Relaxed point defects in Al4SnBi2Te (I-42m)

Each is one defect in a periodic cell, named by the atoms that it adds and removes. Nearby atoms may have rearranged, and its site needn't be the most stable one. Unless it was free, the lattice is the bulk crystal's, which may come from another functional.

One Te vacancy (Al24Bi12Sn6Te5, charge +2), relaxed in r2SCAN+rVV10:
47
Lattice="3.1352 -9.4057 -6.2931 3.1352 9.4057 -6.2931 9.4057 -3.1352 6.2931" pbc="T T T"
Bi 6.217 -3.178 -9.501
Al 4.405 1.891 -8.15
Al 8.142 -1.897 -8.136
Al 4.671 -4.7 -7.833
Te 6.265 -6.289 -6.295
Sn 9.388 -3.16 -6.228
Sn 3.147 3.125 -6.235
Al 4.629 -7.915 -4.796
Al 14.165 -4.645 -4.807
Al 10.93 -1.591 -4.792
Al 4.694 4.678 -4.794
Al 7.854 -4.705 -4.739
Al 4.372 -1.9 -4.47
Al 8.158 1.889 -4.432
Bi 6.288 -9.352 -3.178
Bi 3.205 -6.219 -3.204
Bi 12.511 -3.171 -3.211
Bi 9.396 6.261 -3.151
Bi 9.415 -6.267 -3.145
Bi 6.315 -3.156 -3.103
Bi 9.449 -0.051 -3.095
Bi 3.125 0.052 -3.122
Bi 6.217 3.179 -3.097
Al 11.02 -11.028 -1.573
Al 1.506 -1.521 -1.554
Al 7.832 -7.807 -1.53
Al 4.747 -4.736 -1.491
Al 10.983 -4.706 -1.542
Al 7.778 -1.497 -1.494
Al 4.772 1.5 -1.495
Al 11.055 1.526 -1.513
Al 7.804 4.764 -1.506
Sn 12.518 -6.28 -0.092
Te 9.417 -9.425 -0.018
Sn 6.303 -6.272 -0.034
Te 3.144 -3.105 -0.011
Te 9.394 -3.126 0.003
Sn 6.29 0.016 0.038
Te 9.412 3.13 -0.004
Al 11.011 -7.776 1.506
Al 4.769 -1.513 1.548
Al 10.986 -1.529 1.541
Al 7.79 -4.75 1.554
Al 7.807 1.542 1.555
Bi 9.41 -6.278 3.132
Bi 9.403 0.006 3.137
Sn 9.394 -3.137 6.25

One Te vacancy (Al24Bi12Sn6Te5, charge -2), loosely relaxed in r2SCAN+rVV10:
47
Lattice="3.1352 -9.4057 -6.2931 3.1352 9.4057 -6.2931 9.4057 -3.1352 6.2931" pbc="T T T"
Bi 6.361 -3.055 -9.468
Bi 6.213 3.097 -9.461
Bi 9.344 -0.011 -9.418
Al 4.723 -4.523 -7.838
Al 5.199 1.055 -7.766
Al 7.285 -0.98 -7.704
Sn 9.145 -2.823 -6.408
Sn 3.345 2.819 -6.398
Sn 3.154 -9.402 -6.274
Te 6.314 -6.173 -6.272
Te 6.243 6.207 -6.31
Sn 3.478 -2.806 -6.212
Sn 9.09 2.79 -6.187
Al 7.299 0.977 -4.884
Al 4.701 -7.822 -4.768
Al 14.102 -4.708 -4.786
Al 10.93 -1.557 -4.811
Al 5.282 -1.056 -4.843
Al 4.617 4.551 -4.767
Al 7.942 -4.513 -4.692
Bi 12.565 -3.081 -3.19
Bi 3.222 -0.066 -3.158
Bi 9.341 -0.027 -3.178
Bi 6.29 3.055 -3.196
Bi 12.539 3.1 -3.177
Bi 9.442 -6.215 -3.094
Bi 6.216 -3.11 -3.103
Bi 9.378 6.275 -3.134
Al 11.078 -10.996 -1.556
Al 11.122 1.343 -1.584
Al 7.613 4.854 -1.569
Al 7.736 -7.77 -1.539
Al 4.742 -4.866 -1.536
Al 11.112 -4.692 -1.494
Al 7.825 -1.596 -1.481
Al 1.516 -1.526 -1.55
Al 4.716 1.562 -1.514
Te 9.373 3.108 -0.08
Te 9.506 -9.297 -0.036
Sn 6.253 -0.008 0.001
Te 9.334 -3.259 0.105
Al 11.229 -7.605 1.506
Al 4.695 -1.529 1.537
Al 7.776 1.528 1.547
Al 7.562 -4.96 1.573
Al 11.074 -1.577 1.571
Bi 9.476 0.06 3.143

One Te vacancy (Al24Bi12Sn6Te5, charge -3, atomic moments summing to 0.4 μB), loosely relaxed in r2SCAN+rVV10:
47
Lattice="3.1352 -9.4057 -6.2931 3.1352 9.4057 -6.2931 9.4057 -3.1352 6.2931" pbc="T T T"
Bi 6.37 -3.028 -9.396
Bi 6.21 3.072 -9.416
Bi 9.271 -0.066 -9.34
Al 4.694 -4.548 -7.841
Al 5.258 1.055 -7.611
Al 7.178 -0.958 -7.461
Sn 9.148 -2.852 -6.369
Sn 3.351 2.861 -6.372
Sn 3.166 -9.408 -6.27
Te 6.304 -6.211 -6.292
Te 6.259 6.23 -6.292
Sn 3.383 -2.916 -6.188
Sn 9.185 2.9 -6.195
Al 5.283 -1.121 -5.065
Al 7.319 1.03 -5.124
Al 14.122 -4.703 -4.753
Al 4.702 -7.842 -4.733
Al 7.905 -4.544 -4.693
Al 10.91 -1.589 -4.747
Al 4.614 4.587 -4.726
Bi 6.184 -3.077 -3.157
Bi 3.271 -0.099 -3.227
Bi 9.305 0.042 -3.23
Bi 6.332 3.039 -3.248
Bi 9.436 -6.234 -3.116
Bi 12.614 -3.065 -3.131
Bi 9.384 6.282 -3.135
Al 7.721 -7.777 -1.562
Al 4.768 -4.833 -1.555
Al 1.558 -1.506 -1.558
Al 11.112 1.344 -1.598
Al 4.736 1.552 -1.566
Al 7.604 4.849 -1.586
Al 11.06 -11.004 -1.535
Al 11.121 -4.727 -1.513
Al 7.815 -1.569 -1.535
Te 9.387 3.12 -0.07
Te 9.456 -9.337 -0.018
Sn 6.251 -0.008 -0.009
Te 9.372 -3.209 0.059
Al 11.168 -7.689 1.525
Al 7.646 -4.887 1.547
Al 7.784 1.527 1.53
Al 11.088 -1.575 1.57
Al 4.687 -1.491 1.571
Bi 9.417 -6.289 3.137
Bi 9.458 0.035 3.138

One Bi vacancy (Al24Bi11Sn6Te6, charge +3), relaxed in r2SCAN+rVV10:
47
Lattice="3.1352 -9.4057 -6.2931 3.1352 9.4057 -6.2931 9.4057 -3.1352 6.2931" pbc="T T T"
Bi 6.297 -3.163 -9.431
Bi 9.361 0.024 -9.355
Al 4.677 -4.725 -7.896
Al 7.851 -1.653 -7.8
Al 4.352 1.335 -7.549
Te 6.317 -6.271 -6.328
Sn 3.253 -3.15 -6.342
Sn 9.413 -3.133 -6.288
Sn 3.145 3.252 -6.284
Te 6.261 -0.04 -6.24
Sn 9.413 3.033 -6.236
Al 4.909 -8.187 -5.072
Al 10.886 -1.587 -4.75
Al 7.936 -4.682 -4.74
Al 14.187 -4.733 -4.74
Al 4.61 -1.623 -4.685
Al 7.843 1.601 -4.685
Al 4.708 4.661 -4.708
Bi 9.467 -6.286 -3.178
Bi 6.283 -3.155 -3.19
Bi 12.541 -3.159 -3.234
Bi 3.147 0.051 -3.155
Bi 9.369 -0.029 -3.138
Bi 6.3 3.164 -3.122
Bi 12.516 3.154 -3.079
Al 11.017 -10.971 -1.632
Al 7.814 -7.727 -1.594
Al 1.537 -1.445 -1.566
Al 4.812 1.513 -1.558
Al 10.95 1.501 -1.555
Al 11.038 -4.768 -1.542
Al 7.783 -1.551 -1.51
Al 7.809 4.772 -1.521
Al 5.046 -4.459 -1.199
Te 9.362 -9.404 -0.056
Te 9.425 -3.165 -0.015
Te 3.1 -3.066 0.031
Sn 6.267 -0.022 0.002
Te 9.408 3.138 -0.009
Sn 12.411 6.264 -0.049
Al 10.743 -7.481 1.239
Al 7.78 -4.729 1.541
Al 11.045 -1.53 1.492
Al 7.805 1.501 1.496
Al 4.736 -1.463 1.588
Bi 6.251 -3.126 3.135
Bi 9.431 -0.005 3.07

One Bi vacancy (Al24Bi11Sn6Te6, charge -3), loosely relaxed in r2SCAN+rVV10:
47
Lattice="3.1352 -9.4057 -6.2931 3.1352 9.4057 -6.2931 9.4057 -3.1352 6.2931" pbc="T T T"
Al 6.561 1.855 -10.42
Bi 6.295 -3.095 -9.458
Al 5.237 1.865 -8.078
Al 7.99 -1.579 -7.856
Al 4.736 -4.635 -7.808
Sn 3.348 3.074 -6.465
Te 6.236 -6.291 -6.275
Sn 9.444 -3.172 -6.291
Te 6.341 -0.024 -6.271
Sn 3.183 -3.199 -6.189
Sn 15.579 -3.041 -6.209
Al 7.865 -4.685 -4.786
Al 14.071 -4.654 -4.751
Al 11.007 -1.659 -4.77
Al 7.948 1.615 -4.778
Al 4.65 4.702 -4.801
Al 4.76 -1.649 -4.733
Al 2.631 -4.967 -4.172
Bi 5.95 -9.127 -3.277
Bi 9.434 -0.038 -3.155
Bi 6.276 3.143 -3.2
Bi 9.421 -6.292 -3.135
Bi 6.193 -3.305 -3.077
Bi 3.177 -0.025 -3.132
Bi 12.645 -3.061 -3.019
Al 4.162 -5.059 -1.853
Al 7.709 -7.846 -1.567
Al 7.729 -1.565 -1.581
Al 11.139 1.496 -1.61
Al 7.818 4.734 -1.577
Al 10.943 -10.993 -1.549
Al 11.079 -4.799 -1.49
Al 1.422 -1.446 -1.499
Al 4.735 1.592 -1.522
Sn 6.113 -6.194 -0.193
Te 9.381 -9.368 -0.014
Te 3.107 -3.075 -0.042
Te 9.425 -3.126 -0.016
Sn 6.244 0.001 -0.01
Te 9.421 3.055 -0.047
Al 7.768 -4.827 1.446
Al 11.166 -1.519 1.471
Al 4.573 -1.383 1.547
Al 7.807 1.472 1.554
Bi 9.619 -6.396 3.032
Bi 6.239 -3.097 3.059
Bi 9.493 -0.02 3.128

One Bi vacancy (Al24Bi11Sn6Te6, charge +1), relaxed in r2SCAN+rVV10:
47
Lattice="3.1352 -9.4057 -6.2931 3.1352 9.4057 -6.2931 9.4057 -3.1352 6.2931" pbc="T T T"
Bi 6.309 -3.095 -9.429
Al 4.795 1.821 -7.997
Al 4.708 -4.658 -7.854
Al 7.916 -1.578 -7.801
Te 6.254 0.05 -6.354
Sn 3.173 -3.214 -6.26
Sn 9.42 -3.132 -6.28
Sn 15.63 -3.077 -6.273
Sn 9.335 3.072 -6.328
Sn 3.196 3.193 -6.345
Te 6.225 -6.272 -6.232
Al 4.663 -1.61 -4.788
Al 7.887 -4.656 -4.747
Al 14.159 -4.656 -4.743
Al 10.95 -1.614 -4.746
Al 7.848 1.577 -4.722
Al 4.662 4.697 -4.742
Al 4.459 -7.746 -4.613
Bi 9.465 -6.263 -3.167
Bi 6.183 -3.216 -3.167
Bi 3.152 -0.02 -3.159
Bi 9.379 6.284 -3.158
Bi 6.231 -9.316 -3.134
Bi 12.604 -3.095 -3.127
Bi 9.362 -0.058 -3.143
Bi 6.24 3.139 -3.143
Bi 12.559 3.087 -3.13
Al 4.595 -4.935 -1.687
Al 11.023 -10.984 -1.584
Al 7.86 -7.77 -1.527
Al 11.053 -4.774 -1.491
Al 7.722 -1.573 -1.528
Al 1.501 -1.482 -1.531
Al 4.719 1.52 -1.522
Al 10.971 1.506 -1.547
Al 7.772 4.748 -1.544
Te 3.109 -3.162 -0.073
Te 9.399 -3.154 -0.016
Sn 6.259 0.007 0
Te 9.408 3.144 -0.007
Te 9.474 -9.381 0.072
Al 7.748 -4.766 1.489
Al 11.101 -1.563 1.475
Al 4.7 -1.501 1.495
Al 7.825 1.495 1.536
Al 11.251 -7.94 1.753
Bi 9.492 -0.01 3.089

One Bi vacancy (Al24Bi11Sn6Te6, charge -1), relaxed in r2SCAN+rVV10:
47
Lattice="3.1352 -9.4057 -6.2931 3.1352 9.4057 -6.2931 9.4057 -3.1352 6.2931" pbc="T T T"
Bi 6.343 -3.004 -9.403
Al 4.708 -4.579 -7.89
Al 7.971 -1.446 -7.791
Al 5.183 2.168 -7.802
Te 6.221 -6.223 -6.311
Sn 3.146 -3.146 -6.308
Sn 9.387 3.042 -6.314
Sn 3.183 3.145 -6.291
Te 6.237 6.185 -6.33
Sn 9.427 -3.066 -6.241
Te 6.283 0.041 -6.226
Al 4.072 -7.335 -4.801
Al 7.832 -4.609 -4.739
Al 14.174 -4.555 -4.716
Al 4.692 -1.708 -4.72
Al 11.008 -1.593 -4.683
Al 7.931 1.549 -4.661
Al 4.612 4.712 -4.703
Bi 6.03 -9.103 -3.286
Bi 9.507 -6.187 -3.196
Bi 3.138 -0.072 -3.152
Bi 6.253 3.142 -3.14
Bi 5.99 -3.476 -3.024
Bi 12.833 -2.834 -3.027
Bi 9.347 -0.123 -3.031
Al 10.993 -11.057 -1.62
Al 7.837 -7.766 -1.617
Al 4.236 -5.434 -1.566
Al 11.162 -4.63 -1.568
Al 1.488 -1.606 -1.558
Al 7.601 -1.69 -1.521
Al 4.702 1.518 -1.544
Al 11.036 1.502 -1.531
Al 7.759 4.771 -1.518
Te 9.443 -9.42 -0.04
Te 9.392 -3.171 -0.013
Sn 6.217 -0.005 0.009
Te 9.433 3.175 0.005
Al 11.563 -8.29 1.485
Al 7.817 -4.861 1.514
Al 11.07 -1.57 1.515
Al 4.588 -1.452 1.522
Al 7.822 1.506 1.509
Bi 9.586 -6.524 3.038
Bi 6.214 -3.152 3.069
Bi 9.462 0 3.11
Sn 9.413 -3.105 6.252

One Bi vacancy (Al24Bi11Sn6Te6, charge -2, atomic moments summing to 0.4 μB), loosely relaxed in r2SCAN+rVV10:
47
Lattice="3.1352 -9.4057 -6.2931 3.1352 9.4057 -6.2931 9.4057 -3.1352 6.2931" pbc="T T T"
Sn 6.24 0.162 -12.428
Al 6.48 2.033 -10.296
Bi 6.342 -3.053 -9.441
Al 5.228 1.874 -7.958
Al 4.773 -4.634 -7.855
Al 8.024 -1.513 -7.85
Sn 3.329 3.102 -6.405
Sn 9.364 3.101 -6.357
Te 6.239 -6.291 -6.311
Sn 3.168 -3.18 -6.31
Sn 9.467 -3.126 -6.292
Te 6.325 -0.051 -6.23
Al 7.849 -4.668 -4.837
Al 4.67 4.716 -4.768
Al 14.122 -4.621 -4.729
Al 4.692 -1.709 -4.718
Al 11.009 -1.635 -4.728
Al 7.948 1.555 -4.719
Bi 5.966 -9.06 -3.285
Bi 9.445 -6.258 -3.213
Bi 6.305 3.154 -3.19
Bi 6.112 -3.416 -3.092
Bi 9.404 -0.092 -3.09
Bi 3.172 -0.03 -3.136
Bi 12.677 -3.012 -3.024
Al 4.309 -5.333 -1.764
Al 11.033 -10.998 -1.564
Al 7.784 -7.805 -1.605
Al 11.071 -4.76 -1.559
Al 7.664 -1.647 -1.565
Al 11.12 1.487 -1.585
Al 7.834 4.756 -1.562
Al 4.745 1.597 -1.547
Al 1.481 -1.436 -1.434
Te 3.138 -3.161 -0.074
Te 9.428 -9.372 -0.01
Te 9.409 -3.157 -0.028
Sn 6.234 -0.005 -0.031
Te 9.457 3.096 -0.032
Al 7.781 -4.794 1.506
Al 11.149 -1.547 1.463
Al 4.57 -1.382 1.532
Al 7.826 1.475 1.509
Al 11.485 -8.159 1.611
Bi 9.579 -6.339 3.093
Bi 6.246 -3.064 3.083
Bi 9.512 -0.001 3.093

One Bi vacancy (Al24Bi11Sn6Te6, charge -4, atomic moments summing to 0.4 μB), loosely relaxed in r2SCAN+rVV10:
47
Lattice="3.1352 -9.4057 -6.2931 3.1352 9.4057 -6.2931 9.4057 -3.1352 6.2931" pbc="T T T"
Bi 6.282 -3.093 -9.44
Al 5.172 2.142 -8.262
Al 4.72 -4.645 -7.781
Al 7.943 -1.548 -7.824
Sn 3.291 3.116 -6.462
Te 6.255 -6.31 -6.278
Sn 9.424 -3.145 -6.285
Te 6.261 0.023 -6.323
Sn 3.139 -9.242 -6.129
Sn 3.132 -3.267 -6.133
Al 7.867 -4.679 -4.777
Al 4.775 -1.683 -4.757
Al 7.928 1.589 -4.83
Al 4.647 4.73 -4.816
Al 14.102 -4.588 -4.721
Al 11.01 -1.67 -4.745
Al 3.696 -7.411 -4.083
Al 2.349 -5.063 -4.15
Bi 6.027 -9.184 -3.255
Bi 9.418 -0.029 -3.163
Bi 6.283 3.149 -3.232
Bi 9.42 -6.302 -3.131
Bi 6.155 -3.359 -3.068
Bi 3.184 -0.046 -3.147
Bi 12.656 -3.027 -2.979
Al 4.182 -5.388 -2.07
Al 7.726 -1.604 -1.607
Al 11.08 1.548 -1.587
Al 7.79 4.767 -1.59
Al 10.995 -11.011 -1.511
Al 7.751 -7.887 -1.531
Al 11.109 -4.823 -1.489
Al 4.754 1.584 -1.549
Al 1.458 -1.442 -1.433
Sn 6.14 -6.221 -0.207
Te 3.149 -3.118 -0.06
Te 9.44 -9.383 0.04
Te 9.423 -3.147 -0.017
Sn 6.259 -0.016 -0.027
Te 9.399 3.126 -0.025
Al 7.745 -4.832 1.457
Al 11.156 -1.525 1.469
Al 4.588 -1.421 1.534
Al 7.804 1.479 1.545
Bi 9.557 -6.318 3.082
Bi 6.262 -3.087 3.075
Bi 9.49 -0.023 3.126

One Sn vacancy (Al24Bi12Sn5Te6, charge -4), relaxed in r2SCAN+rVV10:
47
Lattice="3.1352 -9.4057 -6.2931 3.1352 9.4057 -6.2931 9.4057 -3.1352 6.2931" pbc="T T T"
Bi 6.189 -2.983 -9.604
Al 4.678 -4.634 -7.939
Al 7.919 -1.643 -7.93
Al 4.626 1.668 -7.928
Te 6.207 -6.301 -6.344
Sn 9.414 -3.142 -6.312
Te 6.241 -0.011 -6.324
Te 12.566 -0.029 -6.283
Sn 3.148 3.161 -6.3
Al 4.097 -8.455 -5.349
Al 14.697 -4.109 -5.284
Al 7.852 -4.7 -4.811
Al 7.868 1.605 -4.765
Al 4.581 -1.593 -4.72
Al 10.955 -1.622 -4.737
Al 4.664 4.722 -4.744
Bi 6.125 -9.3 -3.308
Bi 3.235 -6.41 -3.315
Bi 12.675 -3.204 -3.299
Bi 9.407 -6.283 -3.152
Bi 6.253 -3.148 -3.162
Bi 9.407 -0.003 -3.137
Bi 6.261 3.137 -3.145
Bi 2.995 -0.086 -3.015
Al 7.756 -7.864 -1.564
Al 4.668 -4.783 -1.561
Al 11.08 -4.715 -1.595
Al 4.709 1.505 -1.553
Al 7.772 -1.524 -1.516
Al 11.029 1.587 -1.547
Al 7.854 4.732 -1.545
Al 11.557 -11.56 -0.969
Al 1.017 -1 -0.994
Sn 6.273 -6.265 -0.014
Sn 12.531 -6.302 -0.014
Te 3.13 -3.074 0.013
Te 9.428 -3.129 0.012
Sn 6.25 0.002 0.04
Te 9.466 3.18 0.04
Al 10.987 -7.79 1.625
Al 7.766 -4.775 1.62
Al 11.061 -1.464 1.627
Al 7.861 1.487 1.567
Al 4.766 -1.546 1.666
Bi 9.5 -6.109 3.286
Bi 6.439 -3.052 3.311
Bi 9.319 -0.131 3.288

One Sn vacancy (Al24Bi12Sn5Te6, charge +2), loosely relaxed in r2SCAN+rVV10:
47
Lattice="3.1352 -9.4057 -6.2931 3.1352 9.4057 -6.2931 9.4057 -3.1352 6.2931" pbc="T T T"
Bi 6.363 -3.095 -9.542
Bi 6.167 3.128 -9.464
Al 4.682 -4.592 -7.934
Al 7.862 -1.519 -7.889
Al 4.568 1.519 -7.918
Te 6.178 -6.282 -6.362
Sn 9.367 -3.151 -6.386
Te 6.16 -0.028 -6.255
Sn 3.127 3.086 -6.256
Sn 9.41 3.143 -6.202
Te 6.354 6.267 -6.149
Al 4.103 -7.882 -5.283
Al 14.704 -4.61 -5.295
Al 7.789 -4.621 -4.817
Al 10.928 -1.671 -4.823
Al 7.861 1.532 -4.777
Al 4.74 4.564 -4.748
Al 4.493 -1.634 -4.604
Bi 12.782 -3.258 -3.495
Bi 6 -9.248 -3.373
Bi 9.386 -6.2 -3.236
Bi 9.419 -0.096 -3.175
Bi 6.259 -3.118 -3.12
Bi 6.315 3.054 -3.108
Bi 12.539 3.176 -2.998
Bi 2.91 -0.083 -2.81
Al 7.689 -7.709 -1.688
Al 11.146 -4.762 -1.704
Al 4.75 -4.78 -1.564
Al 10.986 1.447 -1.566
Al 7.851 4.75 -1.576
Al 7.834 -1.569 -1.488
Al 4.736 1.495 -1.476
Al 11.377 -10.925 -1.046
Al 1.208 -1.565 -0.988
Te 9.498 3.164 -0.051
Te 9.342 -9.335 0.002
Sn 12.548 -6.26 -0.028
Te 9.503 -3.187 -0.026
Sn 6.328 -0.012 0.03
Al 10.969 -7.704 1.53
Al 7.819 1.569 1.541
Al 7.814 -4.692 1.606
Al 11.06 -1.607 1.625
Al 4.837 -1.428 1.716
Bi 9.418 -0.011 3.175
Bi 6.511 -2.999 3.429

One Sn vacancy (Al24Bi12Sn5Te6, charge -2), relaxed in r2SCAN+rVV10:
47
Lattice="3.1352 -9.4057 -6.2931 3.1352 9.4057 -6.2931 9.4057 -3.1352 6.2931" pbc="T T T"
Bi 6.341 -3.224 -9.506
Al 4.663 -4.649 -7.852
Al 7.896 -1.635 -7.882
Al 4.712 1.602 -7.901
Te 6.335 -6.26 -6.352
Sn 9.441 -3.156 -6.352
Sn 3.159 -3.132 -6.271
Te 6.25 -0.051 -6.299
Al 4.722 -7.948 -4.883
Al 14.302 -4.756 -4.919
Al 7.889 -4.618 -4.77
Al 11.009 -1.661 -4.825
Al 7.941 1.534 -4.793
Al 4.77 4.575 -4.835
Al 4.516 -1.541 -4.618
Bi 12.671 -3.196 -3.266
Bi 6.32 -9.46 -3.227
Bi 3.204 -6.294 -3.228
Bi 9.432 -6.257 -3.187
Bi 6.249 -3.125 -3.154
Bi 9.482 -0.076 -3.191
Bi 6.303 3.028 -3.186
Bi 2.809 -0.187 -2.891
Al 11.079 -11.051 -1.676
Al 4.699 1.394 -1.663
Al 11.137 1.523 -1.678
Al 7.821 -7.835 -1.6
Al 11.092 -4.749 -1.584
Al 7.808 4.704 -1.607
Al 4.76 -4.771 -1.506
Al 7.832 -1.552 -1.543
Te 9.485 -9.415 -0.053
Te 3.112 -3.168 -0.066
Sn 12.564 -0.043 -0.058
Te 9.424 3.074 -0.09
Al 12.443 -12.403 0.006
Sn 6.328 -6.332 -0.03
Te 9.447 -3.174 -0.014
Sn 6.261 -0.033 -0.038
Al 4.755 -1.655 1.45
Al 7.781 1.516 1.476
Al 10.984 -7.704 1.623
Al 7.907 -4.923 1.585
Al 11.15 -1.588 1.565
Bi 9.449 0.027 3.047
Bi 6.31 -3.213 3.056
Bi 9.643 -6.045 3.392

One Sn vacancy (Al24Bi12Sn5Te6, charge -3, atomic moments summing to 0.3 μB), loosely relaxed in r2SCAN+rVV10:
47
Lattice="3.1352 -9.4057 -6.2931 3.1352 9.4057 -6.2931 9.4057 -3.1352 6.2931" pbc="T T T"
Bi 6.306 -3.187 -9.523
Al 4.661 -4.651 -7.858
Al 7.92 -1.646 -7.91
Al 4.703 1.617 -7.912
Te 6.305 -6.28 -6.343
Sn 9.44 -3.166 -6.348
Sn 3.154 -3.139 -6.257
Te 6.273 -0.045 -6.331
Al 4.576 -8.043 -4.979
Al 14.39 -4.618 -4.996
Al 7.873 -4.633 -4.78
Al 10.997 -1.66 -4.81
Al 7.934 1.548 -4.793
Al 4.752 4.602 -4.822
Al 4.515 -1.496 -4.641
Bi 6.284 -9.415 -3.253
Bi 3.21 -6.301 -3.251
Bi 12.674 -3.201 -3.271
Bi 9.424 -6.256 -3.18
Bi 6.236 -3.115 -3.175
Bi 9.475 -0.059 -3.179
Bi 6.284 3.033 -3.179
Bi 2.79 -0.196 -2.866
Al 11.132 1.548 -1.655
Al 7.807 -7.837 -1.591
Al 11.096 -4.746 -1.576
Al 4.68 1.396 -1.65
Al 7.82 4.689 -1.598
Al 11.138 -11.125 -1.524
Al 4.762 -4.775 -1.512
Al 7.822 -1.554 -1.546
Al 0.2 -0.164 -0.342
Te 3.135 -3.168 -0.055
Te 9.438 3.087 -0.051
Te 9.462 -9.411 -0.038
Sn 6.334 -6.307 -0.013
Te 9.446 -3.165 -0.002
Sn 6.26 -0.03 -0.031
Sn 12.56 -0.039 -0.045
Al 4.753 -1.637 1.485
Al 7.789 1.51 1.493
Al 7.891 -4.895 1.622
Al 11.137 -1.568 1.6
Al 10.95 -7.692 1.656
Bi 6.319 -3.176 3.106
Bi 9.407 -0.004 3.098
Bi 9.635 -5.993 3.435

One Sn vacancy (Al24Bi12Sn5Te6, charge +1, atomic moments summing to 0.6 μB), loosely relaxed in r2SCAN+rVV10:
47
Lattice="3.1352 -9.4057 -6.2931 3.1352 9.4057 -6.2931 9.4057 -3.1352 6.2931" pbc="T T T"
Bi 6.36 -3.125 -9.549
Al 4.676 -4.568 -7.922
Al 7.875 -1.55 -7.901
Al 4.617 1.549 -7.925
Te 6.203 -6.243 -6.371
Sn 9.396 -3.141 -6.386
Te 6.183 -0.041 -6.271
Sn 3.143 3.059 -6.272
Sn 9.395 3.149 -6.214
Te 6.317 6.275 -6.163
Al 4.135 -7.851 -5.307
Al 14.689 -4.657 -5.293
Al 7.8 -4.591 -4.812
Al 10.976 -1.682 -4.824
Al 7.885 1.507 -4.774
Al 4.742 4.54 -4.743
Al 4.482 -1.614 -4.598
Bi 12.824 -3.246 -3.488
Bi 6.004 -9.257 -3.385
Bi 3.082 -6.267 -3.207
Bi 9.381 -6.181 -3.226
Bi 9.435 -0.125 -3.179
Bi 6.243 -3.104 -3.116
Bi 6.329 3.032 -3.118
Bi 12.501 3.168 -3.014
Bi 2.868 -0.084 -2.81
Al 7.683 -7.706 -1.688
Al 11.157 -4.742 -1.7
Al 4.734 -4.765 -1.552
Al 10.99 1.419 -1.555
Al 7.856 4.727 -1.566
Al 7.826 -1.561 -1.487
Al 4.718 1.486 -1.491
Al 11.426 -10.914 -1.039
Al 1.124 -1.565 -0.981
Te 9.366 -9.33 -0.003
Sn 12.537 -6.249 -0.018
Te 9.484 -3.179 -0.017
Sn 6.308 -0.012 0.032
Te 9.483 3.121 -0.037
Al 10.961 -7.694 1.558
Al 7.785 -4.687 1.616
Al 11.043 -1.579 1.631
Al 7.794 1.559 1.556
Al 4.824 -1.444 1.713
Bi 9.407 0.01 3.182
Bi 6.504 -2.994 3.445

One Al vacancy (Al23Bi12Sn6Te6, charge -3), loosely relaxed in r2SCAN+rVV10:
47
Lattice="3.1352 -9.4057 -6.2931 3.1352 9.4057 -6.2931 9.4057 -3.1352 6.2931" pbc="T T T"
Bi 6.268 -3.096 -9.435
Al 8.002 -1.546 -7.922
Al 4.713 1.718 -7.907
Al 4.72 -4.669 -7.807
Te 6.255 -6.293 -6.29
Sn 3.125 -3.173 -6.272
Sn 9.412 -3.116 -6.308
Te 6.269 0 -6.318
Sn 3.141 3.126 -6.297
Sn 3.393 -9.156 -5.954
Al 7.862 -4.676 -4.828
Al 14.225 -4.579 -4.827
Al 7.893 1.62 -4.781
Al 4.638 4.689 -4.751
Al 4.65 -1.617 -4.75
Al 10.953 -1.63 -4.749
Bi 6.001 -9.216 -3.42
Bi 3.306 -6.536 -3.398
Bi 6.241 -3.19 -3.151
Bi 6.267 3.133 -3.167
Bi 9.356 -6.289 -3.143
Bi 12.561 -3.147 -3.129
Bi 3.125 -0.023 -3.102
Bi 9.394 -0.016 -3.149
Al 7.681 -7.942 -1.635
Al 4.598 -4.862 -1.623
Al 7.798 4.753 -1.553
Al 11.024 -4.787 -1.55
Al 7.746 -1.54 -1.544
Al 11.019 1.525 -1.54
Al 4.731 1.569 -1.504
Al 11.122 -11.131 -1.383
Al 1.409 -1.428 -1.392
Sn 6.266 -6.284 -0.082
Te 9.41 -9.396 0.005
Te 3.145 -3.131 0.002
Te 9.403 -3.141 0.003
Sn 6.236 -0.023 0.019
Te 9.393 3.122 0.013
Al 7.749 -4.786 1.528
Al 11.032 -1.512 1.582
Al 7.77 1.496 1.566
Al 11.075 -7.858 1.66
Al 4.679 -1.463 1.66
Bi 9.417 -6.234 3.169
Bi 6.313 -3.112 3.172
Bi 9.391 -0.014 3.197

One Al vacancy (Al23Bi12Sn6Te6, charge -2, atomic moments summing to 0.5 μB), relaxed in r2SCAN+rVV10:
47
Lattice="3.1352 -9.4057 -6.2931 3.1352 9.4057 -6.2931 9.4057 -3.1352 6.2931" pbc="T T T"
Sn 6.325 0.054 -12.44
Bi 6.305 -3.112 -9.386
Al 8.029 -1.531 -7.907
Al 4.717 1.731 -7.888
Al 4.734 -4.672 -7.771
Te 6.223 -6.335 -6.267
Sn 9.405 -3.12 -6.29
Te 6.274 0.002 -6.324
Sn 3.141 3.126 -6.276
Al 7.843 -4.695 -4.838
Al 4.657 -1.626 -4.767
Al 7.89 1.616 -4.783
Al 14.163 -4.632 -4.663
Al 10.941 -1.623 -4.747
Al 4.649 4.688 -4.748
Bi 5.984 -9.227 -3.451
Bi 3.278 -6.568 -3.436
Bi 9.34 -6.298 -3.152
Bi 6.24 -3.198 -3.163
Bi 6.299 3.158 -3.164
Bi 12.521 -3.118 -3.073
Bi 3.187 0.016 -3.119
Bi 9.406 0.004 -3.142
Al 7.653 -7.935 -1.668
Al 4.619 -4.905 -1.67
Al 7.752 -1.54 -1.552
Al 10.995 -4.806 -1.536
Al 11.033 1.537 -1.514
Al 4.76 1.607 -1.49
Al 7.815 4.781 -1.533
Al 11.078 -10.983 -1.445
Al 1.567 -1.463 -1.443
Sn 6.265 -6.294 -0.082
Te 9.383 -9.364 0.009
Sn 12.518 -6.314 0.025
Te 3.184 -3.158 -0.002
Te 9.394 -3.146 0.006
Sn 6.246 -0.022 0.011
Te 9.412 3.148 0.037
Al 7.753 -4.78 1.53
Al 11.025 -1.523 1.58
Al 7.767 1.508 1.557
Al 11.064 -7.844 1.672
Al 4.699 -1.456 1.662
Bi 9.424 -6.21 3.197
Bi 6.33 -3.099 3.181
Bi 9.424 0.034 3.178
